Relaxed structures: P42/nmc ZrO2(001) on I-42m Cu2CdSnS4(001)

5 cells of ZrO2(001) on 2 of Cu2CdSnS4(001), with [2-10] along [110]; the film is strained by −2.2% and −2.2% in the plane and +1.1% along its normal. The learned potential PET-MAD placed the film on the substrate, for up to three pairs of terminations. DFT then relaxed up to 6 Å on each side of the interface, with the rest of the substrate held and the rest of the film rigid, and the same atoms of each slab alone.

The interface (10 Cd, 20 Cu, 70 O, 40 S, 10 Sn and 35 Zr atoms), relaxed in r2SCAN+rVV10:
185
Lattice="5.559 5.559 0 -5.559 5.559 0 0 0 60.48" pbc="T T F"
Cu 0.001 2.786 7.674
Cu 0.001 8.345 7.674
S -3.994 4.215 7.753
S 1.565 4.215 7.753
S -1.553 6.904 7.754
S 4.006 6.904 7.754
Sn -2.776 2.78 9.288
Cd -5.557 5.559 9.259
Cd 0.002 5.559 9.259
Sn -2.776 8.339 9.288
S -1.428 4.121 10.815
S -4.121 6.993 10.816
S 1.438 6.993 10.816
S -1.428 9.68 10.815
Cu 0.003 2.775 11.99
Cu -2.775 5.553 11.987
Cu 2.784 5.553 11.987
Cu 0.003 8.334 11.99
S -1.342 1.342 13.187
S -4.217 4.217 13.187
S 1.342 4.217 13.187
S -1.342 6.901 13.187
Sn 0 0 14.707
Cd -2.779 2.78 14.707
Cd 2.78 2.78 14.707
Sn 0 5.559 14.707
S 1.342 1.342 16.227
S -1.342 4.217 16.227
S 4.217 4.217 16.227
S 1.342 6.901 16.227
Cu 0 2.78 17.421
Cu -2.78 5.559 17.421
Cu 2.78 5.559 17.421
Cu 0 8.338 17.421
S -1.437 1.437 18.616
S -4.122 4.122 18.616
S 1.437 4.122 18.616
S -1.437 6.996 18.616
Cd 0 0 20.135
Sn -2.779 2.78 20.135
Sn 2.78 2.78 20.135
Cd 0 5.559 20.135
S 1.437 1.437 21.655
S -1.437 4.122 21.655
S 4.122 4.122 21.655
S 1.437 6.996 21.655
Cu 0 2.78 22.849
Cu -2.78 5.559 22.849
Cu 2.78 5.559 22.849
Cu 0 8.338 22.849
S -1.342 1.342 24.044
S -4.217 4.217 24.044
S 1.342 4.217 24.044
S -1.342 6.901 24.044
Sn 0 0 25.564
Cd -2.779 2.78 25.564
Cd 2.779 2.78 25.564
Sn 0 5.559 25.564
S 1.342 1.342 27.083
S -1.342 4.217 27.083
S 4.217 4.217 27.083
S 1.342 6.901 27.083
Cu 0.046 2.825 28.271
Cu -2.807 5.541 28.287
Cu 2.806 5.576 28.287
Cu -0.046 8.293 28.271
S -1.337 1.42 29.44
S 1.339 9.694 29.441
S 1.499 4.109 29.489
S -1.497 7.005 29.489
Sn 2.78 8.336 30.839
Cd 0 5.556 30.937
Sn -2.778 8.336 31.108
Cd 0 11.115 31.13
S -1.865 4.468 32.306
S 1.871 6.639 32.303
S 1.256 1.627 32.665
S -1.248 9.479 32.666
Cu -0.36 3.019 32.946
Cu 0.365 8.085 32.951
O 2.123 4.508 34.946
O -2.112 6.569 34.947
O 0.009 11.097 34.924
O -1.065 3.169 34.963
O 1.075 7.908 34.964
Zr 3.881 4.971 35.821
Zr -3.866 6.099 35.827
Zr 0.572 3.859 35.966
Zr -0.559 7.211 35.968
Zr 2.786 8.314 35.953
O 1.159 2.17 36.876
O -3.298 4.464 36.868
O 0.007 5.535 36.934
O 3.317 6.605 36.865
O -1.142 8.903 36.875
O -1.119 3.289 37.581
O 2.181 4.4 37.588
O -2.164 6.669 37.589
O 1.136 7.778 37.581
O 0.011 11.094 37.56
Zr -0.541 1.619 38.583
Zr -1.654 4.983 38.588
Zr 1.672 6.085 38.588
Zr -2.771 8.315 38.589
Zr 0.559 9.449 38.583
O 1.117 2.196 39.618
O -3.329 4.426 39.613
O 0.009 5.533 39.633
O 3.347 6.64 39.612
O -1.098 8.872 39.618
O -1.105 3.314 40.191
O 2.235 4.421 40.19
O -2.216 6.646 40.19
O 1.124 7.753 40.191
O 0.009 11.093 40.182
Zr 0.565 3.866 41.231
Zr 3.9 4.978 41.231
Zr -3.882 6.09 41.231
Zr -0.547 7.201 41.231
Zr 2.789 8.313 41.231
O 1.122 2.199 42.294
O -3.325 4.422 42.294
O 0.011 5.534 42.294
O 3.346 6.646 42.294
O -1.101 8.87 42.294
O -1.1 3.311 42.797
O 2.235 4.423 42.797
O -2.212 6.646 42.797
O 1.123 7.758 42.797
O 0.012 11.094 42.797
Zr -0.548 1.641 43.861
Zr -1.66 4.977 43.861
Zr 1.675 6.088 43.861
Zr -2.772 8.312 43.861
Zr 0.563 9.424 43.861
O 1.121 2.197 44.926
O -3.327 4.421 44.926
O 0.009 5.533 44.926
O 3.344 6.644 44.926
O -1.103 8.868 44.926
O -1.102 3.308 45.428
O 2.233 4.42 45.428
O -2.214 6.644 45.428
O 1.122 7.755 45.428
O 0.01 11.091 45.428
Zr 0.565 3.866 46.49
Zr 3.9 4.978 46.49
Zr -3.882 6.09 46.49
Zr -0.547 7.201 46.49
Zr 2.789 8.313 46.49
O 1.126 2.2 47.527
O -3.321 4.423 47.527
O 0.014 5.535 47.527
O 3.35 6.647 47.527
O -1.098 8.87 47.527
O -1.099 3.312 48.103
O 2.237 4.424 48.103
O -2.211 6.648 48.103
O 1.125 7.76 48.103
O 0.013 11.095 48.103
Zr -0.553 1.639 49.136
Zr -1.665 4.974 49.136
Zr 1.671 6.086 49.136
Zr -2.777 8.31 49.136
Zr 0.559 9.422 49.136
O 1.112 2.21 50.14
O -3.336 4.434 50.14
O 0 5.546 50.14
O 3.335 6.658 50.14
O -1.112 8.881 50.14
O -1.112 3.324 50.833
O 2.223 4.436 50.833
O -2.224 6.659 50.833
O 1.111 7.771 50.833
O -0.001 11.106 50.833
Zr 0.555 3.879 51.809
Zr 3.89 4.991 51.809
Zr -3.892 6.103 51.809
Zr -0.557 7.214 51.809
Zr 2.779 8.326 51.809
O 1.11 2.211 52.791
O -3.337 4.434 52.791
O -0.001 5.546 52.791
O 3.334 6.658 52.791
O -1.113 8.882 52.791

The strained slab of P42/nmc ZrO2(001) alone (70 O and 35 Zr atoms), relaxed in r2SCAN+rVV10:
105
Lattice="5.559 5.559 0 -5.559 5.559 0 0 0 32" pbc="T T F"
O -1.08 3.304 7.074
O 2.256 4.414 7.075
O -5.527 5.526 7.075
O -2.192 6.64 7.074
O 1.143 7.751 7.074
Zr 0.587 3.857 8.048
Zr 3.924 4.969 8.049
Zr -3.859 6.081 8.049
Zr -0.524 7.193 8.048
Zr 2.811 8.305 8.048
O 1.145 2.19 9.025
O -3.301 4.414 9.025
O 0.034 5.526 9.024
O 3.37 6.637 9.024
O -1.078 8.86 9.026
O -1.077 3.303 9.719
O 2.259 4.414 9.72
O -5.524 5.526 9.72
O -2.19 6.638 9.719
O 1.148 7.75 9.719
Zr -0.517 1.636 10.725
Zr -1.63 4.971 10.726
Zr 1.706 6.083 10.726
Zr -2.741 8.306 10.726
Zr 0.594 9.418 10.726
O 1.149 2.194 11.759
O -3.298 4.417 11.759
O 0.037 5.529 11.758
O 3.373 6.641 11.758
O -1.075 8.864 11.759
O -1.074 3.307 12.329
O 2.261 4.418 12.329
O -5.521 5.529 12.329
O -2.186 6.641 12.329
O 1.15 7.753 12.329
Zr -2.743 2.751 13.371
Zr 0.593 3.863 13.371
Zr 3.928 4.975 13.371
Zr -3.854 6.087 13.371
Zr -0.519 7.198 13.371
O 1.15 2.196 14.435
O -3.297 4.419 14.435
O 0.039 5.531 14.435
O 3.374 6.643 14.435
O -1.073 8.867 14.435
O -1.072 3.308 14.938
O 2.263 4.42 14.938
O -5.519 5.532 14.938
O -2.184 6.643 14.938
O 1.151 7.755 14.938
Zr -0.521 1.638 16.001
Zr -1.632 4.974 16.001
Zr 1.703 6.085 16.001
Zr -2.744 8.309 16.001
Zr 0.591 9.421 16.001
O 1.148 2.194 17.066
O -3.299 4.418 17.066
O 0.037 5.53 17.066
O 3.372 6.641 17.066
O -1.075 8.865 17.066
O -1.074 3.305 17.568
O 2.261 4.417 17.568
O -5.521 5.529 17.568
O -2.186 6.641 17.568
O 1.15 7.752 17.568
Zr -2.743 2.751 18.63
Zr 0.593 3.863 18.63
Zr 3.928 4.975 18.63
Zr -3.854 6.087 18.63
Zr -0.519 7.198 18.63
O 1.154 2.197 19.668
O -3.293 4.42 19.668
O 0.042 5.532 19.668
O 3.378 6.644 19.668
O -1.07 8.867 19.668
O -1.071 3.309 20.244
O 2.265 4.421 20.244
O -5.518 5.533 20.244
O -2.183 6.645 20.244
O 1.153 7.756 20.244
Zr -0.525 1.636 21.276
Zr -1.637 4.971 21.276
Zr 1.698 6.083 21.276
Zr -2.749 8.307 21.276
Zr 0.587 9.419 21.276
O 1.139 2.207 22.28
O -3.308 4.431 22.28
O 0.028 5.543 22.28
O 3.363 6.655 22.28
O -1.084 8.878 22.28
O -1.085 3.321 22.974
O 2.251 4.433 22.974
O -5.532 5.544 22.974
O -2.196 6.656 22.974
O 1.139 7.768 22.974
Zr -2.752 2.764 23.949
Zr 0.583 3.876 23.949
Zr 3.918 4.988 23.949
Zr -3.864 6.1 23.949
Zr -0.529 7.211 23.949
O 1.138 2.208 24.931
O -3.309 4.431 24.931
O 0.026 5.543 24.931
O 3.362 6.655 24.931
O -1.085 8.879 24.931
